Relaxed structures from a DFT study of these cases:
- Si3H8 adsorbed on amorphous Si2N2O with 1.7 NH2, 3.4 OH and 3.4 NH per nm²
- the reaction O-H* + Si3H8 → O-SiH(SiH3)2* + H2 on amorphous Si2N2O with 1.7 NH2, 3.4 OH and 3.4 NH per nm²
- the reaction O-H* + Si3H8 → O-SiH2(SiH3)* + SiH4 on amorphous Si2N2O with 1.7 NH2, 3.4 OH and 3.4 NH per nm²
- the reaction N-H* + Si3H8 → N-SiH(SiH3)2* + H2 on amorphous Si2N2O with 1.7 NH2, 3.4 OH and 3.4 NH per nm²
- the reaction N-H* + Si3H8 → N-SiH2(SiH3)* + SiH4 on amorphous Si2N2O with 1.7 NH2, 3.4 OH and 3.4 NH per nm²

They can include metastable forms and reference structures, such as a clean host or a free molecule. Learned potentials proposed many of the starting structures, and made any amorphous part.

A slab (H32N38O18Si38), relaxed in r2SCAN+rVV10 with the first 43 atoms held:
126
Lattice="10.922 0 0 0.0679 10.7905 0 0 0 32.5" pbc="T T F"
H 0.708 9.594 6
H 10.115 7.177 6.79
N 0.896 10.101 6.853
H 7.609 5.787 6.981
H 4.85 7.588 7.139
H 3.106 3.447 7.18
H 0.412 4.178 7.151
H 6.426 8.573 7.28
H 3.903 5.499 7.486
H 7.761 3.693 7.649
O 9.733 1.228 7.785
H 4.053 0.94 7.923
N 7.094 8.241 7.956
Si 10.594 10.637 7.956
N 2.712 3.195 8.079
Si 4.576 6.609 8.206
Si 7.427 6.565 8.23
Si 10.137 7.73 8.165
N 9.49 9.339 8.226
N 7.232 0.273 8.261
Si 1.631 9.395 8.302
H 3.095 9.39 8.338
N 7.762 3.069 8.437
Si 1.142 3.917 8.402
H 6.286 0.528 8.525
Si 8.35 1.501 8.583
N 0.922 7.84 8.628
Si 3.59 1.934 8.909
Si 7.85 9.495 8.861
N 6.018 6.035 9.082
N 8.939 6.819 9.06
N 0.775 10.541 9.269
N 3.588 7.161 9.469
O 0.424 2.97 9.571
N 1.164 5.246 9.554
Si 1.85 6.815 9.665
O 4.874 2.335 9.835
O 2.588 1.441 10.069
Si 8.107 3.356 10.133
N 8.503 1.684 10.305
N 9.365 4.446 10.44
Si 9.002 6.091 10.548
Si 0.161 4.258 10.594
Si 1.458 0.44 10.609
N 7.654 9.66 10.61
Si 6.164 5.468 10.731
N 6.687 3.829 10.953
Si 3.831 7.173 11.186
Si 7.767 0.539 11.258
Si 5.566 2.569 11.289
O 10.336 6.61 11.29
N 2.1 7.255 11.346
O 2.449 10.033 11.268
N 7.524 6.31 11.395
O 4.797 5.891 11.499
N 0.434 1.04 11.889
N 6.267 1.113 11.975
O 4.385 8.373 12.136
Si 1.804 8.78 12.066
N 0.133 9.109 12.077
O 4.591 3.364 12.291
N 0.425 4.02 12.319
Si 7.962 9.207 12.313
N 8.797 10.726 12.538
Si 10.427 7.638 12.555
Si 10.466 10.614 12.686
Si 0.835 2.42 12.867
Si 8.015 6.41 13.038
N 8.828 7.917 12.976
N 2.453 2.23 13.333
Si 5.914 0.173 13.445
N 6.625 9.329 13.397
Si 3.688 3.368 13.604
Si 10.751 5.07 13.714
N 0.367 6.739 13.704
N 2.304 8.678 13.718
Si 3.977 8.972 13.653
N 8.99 5.15 13.753
N 4.304 10.676 13.752
O 3.201 4.817 14.114
O 10.896 2.151 14.257
N 6.891 6.454 14.311
O 10.712 10.474 14.317
Si 3.245 1.124 14.417
O 6.596 0.963 14.724
Si 6.441 8.094 14.681
O 6.8 3.69 14.791
Si 1.375 7.669 14.781
N 4.385 2.407 14.872
N 4.77 8.187 14.934
Si 7.705 5.034 14.979
N 0.632 4.562 15.143
Si 0.33 0.887 15.23
Si 6.038 2.364 15.362
H 4.245 7.419 15.351
N 2.011 0.675 15.515
Si 2.262 5.009 15.469
H 10.789 9.092 15.518
H 0.332 3.703 15.575
N 2.363 6.678 15.778
O 0.504 8.476 15.902
O 7.367 8.54 15.969
H 7.485 9.493 16.044
H 2.274 10.735 16.193
H 3.368 3.39 16.477
N 8.126 5.158 16.609
H 9.553 1.028 16.675
O 10.514 1 16.666
O 2.832 4.157 16.728
H 2.241 6.923 16.755
H 8.681 5.946 16.911
N 6.38 2.32 17.034
H 5.02 10.432 16.953
H 8.364 4.323 17.125
H 5.568 6.674 17.384
H 2.964 9.27 17.426
H 6.043 1.539 17.579
H 6.256 3.179 17.553
Si 4.325 9.571 17.948
Si 5.566 7.668 18.485
H 7.958 9.756 18.481
H 8.786 7.492 18.609
Si 7.711 8.408 19.062
H 4.157 10.389 19.182
H 4.912 7.036 19.666
H 7.811 8.544 20.539

A slab (H24N38O18Si35), relaxed in r2SCAN+rVV10 with the first 43 atoms held:
115
Lattice="10.922 0 0 0.0679 10.7905 0 0 0 32.5" pbc="T T F"
H 0.708 9.594 6
H 10.115 7.177 6.79
N 0.896 10.101 6.853
H 7.609 5.787 6.981
H 4.85 7.588 7.139
H 3.106 3.447 7.18
H 0.412 4.178 7.151
H 6.426 8.573 7.28
H 3.903 5.499 7.486
H 7.761 3.693 7.649
O 9.733 1.228 7.785
H 4.053 0.94 7.923
N 7.094 8.241 7.956
Si 10.594 10.637 7.956
N 2.712 3.195 8.079
Si 4.576 6.609 8.206
Si 7.427 6.565 8.23
Si 10.137 7.73 8.165
N 9.49 9.339 8.226
N 7.232 0.273 8.261
Si 1.631 9.395 8.302
H 3.095 9.39 8.338
N 7.762 3.069 8.437
Si 1.142 3.917 8.402
H 6.286 0.528 8.525
Si 8.35 1.501 8.583
N 0.922 7.84 8.628
Si 3.59 1.934 8.909
Si 7.85 9.495 8.861
N 6.018 6.035 9.082
N 8.939 6.819 9.06
N 0.775 10.541 9.269
N 3.588 7.161 9.469
O 0.424 2.97 9.571
N 1.164 5.246 9.554
Si 1.85 6.815 9.665
O 4.874 2.335 9.835
O 2.588 1.441 10.069
Si 8.107 3.356 10.133
N 8.503 1.684 10.305
N 9.365 4.446 10.44
Si 9.002 6.091 10.548
Si 0.161 4.258 10.594
Si 1.458 0.439 10.609
N 7.653 9.659 10.61
Si 6.163 5.466 10.73
N 6.687 3.828 10.953
Si 3.831 7.171 11.188
Si 7.767 0.538 11.257
Si 5.567 2.568 11.288
O 10.336 6.609 11.291
N 2.101 7.254 11.347
O 2.449 10.032 11.269
N 7.523 6.309 11.392
O 4.795 5.887 11.497
N 0.434 1.039 11.889
N 6.268 1.112 11.972
O 4.387 8.366 12.143
Si 1.805 8.778 12.068
N 0.135 9.108 12.078
O 4.591 3.362 12.291
N 0.418 4.021 12.322
Si 7.959 9.207 12.315
N 8.797 10.726 12.537
Si 10.424 7.638 12.555
Si 10.465 10.613 12.684
Si 0.831 2.421 12.867
Si 8.009 6.411 13.036
N 8.825 7.915 12.973
N 2.449 2.235 13.332
Si 5.914 0.172 13.441
N 6.624 9.33 13.4
Si 3.685 3.372 13.601
Si 10.742 5.072 13.719
N 0.363 6.74 13.707
N 2.308 8.674 13.719
Si 3.981 8.972 13.658
N 4.301 10.68 13.741
N 8.981 5.154 13.766
O 3.196 4.821 14.11
O 10.898 2.147 14.26
N 6.87 6.456 14.294
O 10.71 10.471 14.316
Si 3.244 1.125 14.407
O 6.592 0.964 14.72
Si 6.444 8.099 14.693
O 6.804 3.688 14.802
Si 1.376 7.668 14.78
N 4.381 2.41 14.87
Si 7.683 5.052 14.984
N 4.776 8.217 14.955
N 0.626 4.562 15.144
Si 0.333 0.881 15.227
Si 6.034 2.363 15.358
H 4.25 7.472 15.409
N 2.016 0.663 15.509
Si 2.258 5.009 15.466
H 10.787 9.087 15.523
H 0.333 3.699 15.572
N 2.358 6.677 15.783
O 0.517 8.484 15.906
O 7.397 8.478 15.973
H 7.454 9.418 16.165
H 2.276 10.702 16.163
H 3.37 3.386 16.454
N 8.051 5.222 16.623
O 10.514 0.997 16.663
H 9.555 1.058 16.656
O 2.826 4.145 16.718
H 2.204 6.909 16.759
H 8.506 6.07 16.931
N 6.367 2.293 17.032
H 8.356 4.422 17.156
H 6.036 1.501 17.563
H 6.234 3.14 17.568
